Relaxed structures: Fm-3m CaF2(110) on P63/m LaBr3(11-20)

6 cells of CaF2(110) on 2 of LaBr3(11-20), with [1-1-1] along [0001]; the film is strained by +3.9% and −3.9% in the plane and +0.5% along its normal. The learned potential PET-MAD placed the film on the substrate, for up to three pairs of terminations. DFT then relaxed up to 6 Å on each side of the interface, with the rest of the substrate held and the rest of the film rigid, and the same atoms of each slab alone.

The interface (60 Br, 60 Ca, 120 F and 20 La atoms), relaxed in r2SCAN+rVV10:
260
Lattice="9.0303 0 0 0 13.8097 0 0 0 53.76" pbc="T T F"
Br 3.391 11.429 7.075
Br 7.906 11.429 7.075
Br 1.132 0.563 7.783
Br 5.647 0.563 7.783
Br 1.131 4.007 8.046
Br 5.646 4.007 8.046
La 3.385 2.316 9.145
La 7.9 2.316 9.145
La 1.127 11.553 9.083
La 5.643 11.553 9.083
Br 3.39 9.52 9.921
Br 7.905 9.52 9.921
Br 3.386 13.232 10.358
Br 7.901 13.232 10.358
Br 3.388 4.839 10.936
Br 7.904 4.839 10.936
Br 1.131 2.053 11.229
Br 5.646 2.053 11.229
Br 1.13 7.487 11.819
Br 5.645 7.487 11.819
Br 1.128 11.137 12.212
Br 5.644 11.137 12.212
La 1.129 4.603 13.059
La 5.644 4.603 13.059
La 3.386 9.207 13.059
La 7.902 9.207 13.059
Br 3.386 2.658 13.906
Br 7.902 2.658 13.906
Br 3.386 6.309 14.32
Br 7.902 6.309 14.32
Br 3.386 11.747 14.937
Br 7.902 11.747 14.937
Br 1.129 8.967 15.167
Br 5.644 8.967 15.167
Br 1.129 0.595 15.784
Br 5.644 0.595 15.784
Br 1.129 4.247 16.198
Br 5.644 4.247 16.198
La 3.386 2.302 17.045
La 7.902 2.302 17.045
La 1.129 11.508 17.045
La 5.644 11.508 17.045
Br 3.386 9.563 17.892
Br 7.902 9.563 17.892
Br 3.386 13.214 18.307
Br 7.902 13.214 18.307
Br 3.386 4.843 18.924
Br 7.902 4.843 18.924
Br 1.129 2.062 19.154
Br 5.644 2.062 19.154
Br 1.129 7.5 19.77
Br 5.644 7.5 19.77
Br 1.129 11.152 20.185
Br 5.644 11.152 20.185
La 1.129 4.603 21.032
La 5.644 4.603 21.032
La 3.386 9.207 21.032
La 7.902 9.207 21.032
Br 3.378 2.633 21.833
Br 7.9 2.624 21.83
Br 3.383 6.314 22.276
Br 7.907 6.31 22.274
Br 3.418 11.706 22.899
Br 7.896 11.704 22.91
Br 1.139 8.945 23.173
Br 5.666 8.939 23.196
Br 1.133 0.493 23.624
Br 5.611 0.491 23.656
Br 1.113 4.266 24.139
Br 5.636 4.272 24.102
La 3.352 2.213 24.887
La 7.88 2.159 24.876
La 1.161 11.468 24.969
La 5.674 11.448 25.051
Br 3.424 9.781 26.108
Br 8.023 9.754 26.151
Br 3.374 13.241 26.31
Br 7.877 13.225 26.32
Br 5.604 2.384 26.831
Br 1.083 2.234 26.869
F 0.766 12.589 29.22
F 0.794 5.701 29.321
F 5.316 5.856 29.303
F 3.788 8.003 29.312
F 8.31 8.152 29.327
F 6.758 10.294 29.278
F 2.278 10.461 29.29
F 5.319 12.746 29.254
F 3.777 1.085 29.363
F 8.306 1.243 29.359
F 6.859 3.419 29.409
F 2.363 3.594 29.382
Ca 0.009 10.357 29.445
Ca 6.054 1.157 29.519
Ca 0.071 3.489 29.525
Ca 3.056 5.796 29.518
Ca 6.052 8.066 29.474
Ca 3.037 12.685 29.462
Ca 0.031 0.008 31.156
Ca 3.059 2.325 31.197
Ca 6.075 4.634 31.19
Ca 0.038 6.934 31.176
Ca 3.042 9.24 31.156
F 3.777 11.521 31.248
Ca 6.052 11.52 31.154
F 8.34 11.531 31.234
F 2.298 0.005 31.268
F 0.782 2.306 31.289
F 5.332 2.331 31.296
F 3.803 4.643 31.306
F 8.367 4.66 31.309
F 6.782 6.92 31.272
F 2.317 6.955 31.286
F 0.762 9.228 31.258
F 5.328 9.234 31.265
F 6.774 13.787 31.287
F 3.764 1.157 33.165
Ca 6.06 1.166 33.201
F 8.349 1.171 33.157
Ca 0.044 3.475 33.203
F 2.336 3.483 33.171
F 6.784 3.468 33.17
F 0.769 5.779 33.177
Ca 3.056 5.786 33.204
F 5.351 5.793 33.18
F 3.77 8.082 33.162
Ca 6.059 8.082 33.194
F 8.351 8.088 33.161
Ca 0.039 10.38 33.185
F 2.331 10.387 33.155
F 6.78 10.379 33.151
F 0.747 12.666 33.159
Ca 3.044 12.675 33.189
F 5.331 12.676 33.164
Ca 0.04 0.022 35.092
F 2.333 0.026 35.091
F 6.778 0.019 35.092
F 0.758 2.321 35.092
Ca 3.05 2.324 35.092
F 5.343 2.328 35.091
F 3.768 4.622 35.092
Ca 6.06 4.625 35.092
F 8.353 4.629 35.091
Ca 0.04 6.927 35.092
F 2.333 6.931 35.091
F 6.778 6.924 35.092
F 0.758 9.226 35.092
Ca 3.05 9.229 35.092
F 5.343 9.232 35.091
F 3.768 11.527 35.092
Ca 6.06 11.53 35.092
F 8.353 11.534 35.091
F 3.768 1.17 37.021
Ca 6.06 1.173 37.021
F 8.353 1.177 37.02
Ca 0.04 3.475 37.021
F 2.333 3.478 37.02
F 6.778 3.472 37.021
F 0.758 5.773 37.021
Ca 3.05 5.776 37.021
F 5.343 5.78 37.02
F 3.768 8.075 37.021
Ca 6.06 8.078 37.021
F 8.353 8.082 37.02
Ca 0.04 10.38 37.021
F 2.333 10.383 37.02
F 6.778 10.377 37.021
F 0.758 12.678 37.021
Ca 3.05 12.681 37.021
F 5.343 12.685 37.02
F 2.333 0.026 38.949
F 5.343 2.328 38.949
F 8.353 4.629 38.949
F 2.333 6.931 38.949
F 5.343 9.232 38.949
F 8.353 11.534 38.949
Ca 0.04 0.022 38.95
F 6.778 0.019 38.95
F 0.758 2.321 38.95
Ca 3.05 2.324 38.95
F 3.768 4.622 38.95
Ca 6.06 4.625 38.95
Ca 0.04 6.927 38.95
F 6.778 6.924 38.95
F 0.758 9.226 38.95
Ca 3.05 9.229 38.95
F 3.768 11.527 38.95
Ca 6.06 11.53 38.95
F 3.768 1.17 40.879
Ca 6.06 1.173 40.879
F 8.353 1.177 40.878
Ca 0.04 3.475 40.879
F 2.333 3.478 40.878
F 6.778 3.472 40.879
F 0.758 5.773 40.879
Ca 3.05 5.776 40.879
F 5.343 5.78 40.878
F 3.768 8.075 40.879
Ca 6.06 8.078 40.879
F 8.353 8.082 40.878
Ca 0.04 10.38 40.879
F 2.333 10.383 40.878
F 6.778 10.377 40.879
F 0.758 12.678 40.879
Ca 3.05 12.681 40.879
F 5.343 12.685 40.878
Ca 0.042 0.022 42.784
F 2.337 0.025 42.818
F 6.779 0.016 42.818
F 0.759 2.318 42.818
Ca 3.052 2.324 42.784
F 5.347 2.327 42.818
F 3.769 4.619 42.818
Ca 6.062 4.626 42.784
F 8.357 4.628 42.818
Ca 0.042 6.927 42.784
F 2.337 6.93 42.818
F 6.779 6.921 42.818
F 0.759 9.223 42.818
Ca 3.052 9.229 42.784
F 5.347 9.232 42.818
F 3.769 11.524 42.818
Ca 6.062 11.53 42.784
F 8.357 11.533 42.818
F 3.78 1.166 44.71
F 8.345 1.182 44.711
F 2.324 3.484 44.711
F 6.79 3.468 44.71
F 0.77 5.769 44.71
F 5.335 5.786 44.711
F 3.78 8.071 44.71
F 8.345 8.087 44.711
F 2.324 10.389 44.711
F 6.79 10.373 44.71
F 0.77 12.674 44.71
F 5.335 12.691 44.711
Ca 6.062 1.172 44.819
Ca 0.042 3.474 44.819
Ca 3.052 5.776 44.819
Ca 6.062 8.077 44.819
Ca 0.042 10.379 44.819
Ca 3.052 12.681 44.819
Ca 0.045 0.022 46.493
Ca 3.055 2.323 46.493
Ca 6.065 4.625 46.493
Ca 0.045 6.927 46.493
Ca 3.055 9.228 46.493
Ca 6.065 11.53 46.493
F 2.31 0.108 46.683
F 0.789 2.238 46.682
F 5.32 2.409 46.683
F 3.799 4.54 46.682
F 8.33 4.711 46.683
F 6.809 6.841 46.682
F 2.31 7.013 46.683
F 0.789 9.143 46.682
F 5.32 9.314 46.683
F 3.799 11.445 46.682
F 8.33 11.616 46.683
F 6.809 13.746 46.682

The strained slab of Fm-3m CaF2(110) alone (60 Ca and 120 F atoms), relaxed in r2SCAN+rVV10:
180
Lattice="9.0303 0 0 0 13.8097 0 0 0 30.72" pbc="T T F"
F 3.799 1.092 6.686
F 8.332 1.259 6.685
F 6.81 3.393 6.686
F 2.312 3.56 6.685
F 0.788 5.694 6.685
F 5.321 5.863 6.686
F 3.8 7.995 6.687
F 8.332 8.164 6.686
F 6.809 10.298 6.686
F 2.312 10.467 6.686
F 0.79 12.599 6.686
F 5.323 12.767 6.685
Ca 6.065 1.175 6.858
Ca 0.046 3.477 6.858
Ca 3.055 5.777 6.858
Ca 6.066 8.08 6.858
Ca 0.045 10.381 6.858
Ca 3.056 12.684 6.858
Ca 0.045 0.024 8.539
Ca 3.055 2.326 8.54
Ca 6.065 4.628 8.54
Ca 0.045 6.929 8.54
Ca 3.055 9.231 8.54
Ca 6.065 11.532 8.54
F 2.325 0.033 8.644
F 6.794 0.016 8.644
F 0.774 2.318 8.644
F 5.336 2.334 8.644
F 3.785 4.62 8.645
F 8.346 4.636 8.644
F 2.326 6.937 8.644
F 6.794 6.921 8.644
F 0.774 9.223 8.645
F 5.336 9.239 8.644
F 3.784 11.525 8.644
F 8.346 11.541 8.644
F 3.772 1.171 10.536
F 8.355 1.182 10.536
F 2.335 3.483 10.536
F 6.782 3.472 10.536
F 0.762 5.774 10.537
F 5.345 5.785 10.537
F 3.772 8.075 10.536
F 8.355 8.086 10.536
F 2.335 10.388 10.536
F 6.782 10.377 10.536
F 0.762 12.679 10.536
F 5.345 12.69 10.537
Ca 6.064 1.175 10.57
Ca 0.043 3.477 10.57
Ca 3.054 5.779 10.57
Ca 6.064 8.08 10.57
Ca 0.043 10.382 10.57
Ca 3.053 12.684 10.57
Ca 0.043 0.025 12.468
F 2.335 0.029 12.467
F 6.78 0.022 12.468
F 0.76 2.324 12.468
Ca 3.053 2.327 12.468
F 5.345 2.33 12.467
F 3.77 4.625 12.468
Ca 6.063 4.628 12.468
F 8.355 4.632 12.467
Ca 0.043 6.93 12.468
F 2.335 6.934 12.467
F 6.78 6.927 12.468
F 0.76 9.229 12.468
Ca 3.053 9.232 12.468
F 5.345 9.235 12.467
F 3.77 11.53 12.468
Ca 6.063 11.533 12.468
F 8.355 11.537 12.467
F 3.77 1.173 14.397
Ca 6.063 1.176 14.397
F 8.355 1.18 14.396
Ca 0.043 3.478 14.397
F 2.335 3.481 14.396
F 6.78 3.475 14.397
F 0.76 5.776 14.397
Ca 3.053 5.779 14.397
F 5.345 5.783 14.396
F 3.77 8.078 14.397
Ca 6.063 8.081 14.397
F 8.355 8.085 14.396
Ca 0.043 10.383 14.397
F 2.335 10.386 14.396
F 6.78 10.38 14.397
F 0.76 12.681 14.397
Ca 3.053 12.684 14.397
F 5.345 12.688 14.396
Ca 0.043 0.025 16.326
F 2.335 0.029 16.325
F 6.78 0.022 16.326
F 0.76 2.324 16.326
Ca 3.053 2.327 16.326
F 5.345 2.33 16.325
F 3.77 4.625 16.326
Ca 6.063 4.628 16.326
F 8.355 4.632 16.325
Ca 0.043 6.93 16.326
F 2.335 6.934 16.325
F 6.78 6.927 16.326
F 0.76 9.229 16.326
Ca 3.053 9.232 16.326
F 5.345 9.235 16.325
F 3.77 11.53 16.326
Ca 6.063 11.533 16.326
F 8.355 11.537 16.325
F 3.77 1.173 18.255
Ca 6.063 1.176 18.255
F 8.355 1.18 18.254
Ca 0.043 3.478 18.255
F 2.335 3.481 18.254
F 6.78 3.475 18.255
F 0.76 5.776 18.255
Ca 3.053 5.779 18.255
F 5.345 5.783 18.254
F 3.77 8.078 18.255
Ca 6.063 8.081 18.255
F 8.355 8.085 18.254
Ca 0.043 10.383 18.255
F 2.335 10.386 18.254
F 6.78 10.38 18.255
F 0.76 12.681 18.255
Ca 3.053 12.684 18.255
F 5.345 12.688 18.254
Ca 0.045 0.025 20.16
F 2.339 0.028 20.194
F 6.781 0.019 20.194
F 0.761 2.321 20.194
Ca 3.055 2.327 20.16
F 5.349 2.33 20.194
F 3.771 4.622 20.194
Ca 6.065 4.628 20.16
F 8.359 4.631 20.194
Ca 0.045 6.93 20.16
F 2.339 6.933 20.194
F 6.781 6.924 20.194
F 0.761 9.226 20.194
Ca 3.055 9.232 20.16
F 5.349 9.235 20.194
F 3.771 11.527 20.194
Ca 6.065 11.533 20.16
F 8.359 11.536 20.194
F 3.782 1.169 22.086
F 8.347 1.185 22.087
F 2.327 3.487 22.087
F 6.792 3.471 22.086
F 0.772 5.772 22.086
F 5.337 5.788 22.087
F 3.782 8.074 22.086
F 8.347 8.09 22.087
F 2.327 10.392 22.087
F 6.792 10.375 22.086
F 0.772 12.677 22.086
F 5.337 12.693 22.087
Ca 6.065 1.175 22.195
Ca 0.045 3.477 22.195
Ca 3.055 5.779 22.195
Ca 6.065 8.08 22.195
Ca 0.045 10.382 22.195
Ca 3.055 12.683 22.195
Ca 0.047 0.025 23.869
Ca 3.057 2.326 23.869
Ca 6.067 4.628 23.869
Ca 0.047 6.929 23.869
Ca 3.057 9.231 23.869
Ca 6.067 11.533 23.869
F 2.312 0.111 24.059
F 0.791 2.241 24.059
F 5.323 2.412 24.059
F 3.802 4.543 24.059
F 8.333 4.714 24.059
F 6.812 6.844 24.059
F 2.312 7.016 24.059
F 0.791 9.146 24.059
F 5.323 9.317 24.059
F 3.802 11.447 24.059
F 8.333 11.619 24.059
F 6.812 13.749 24.059
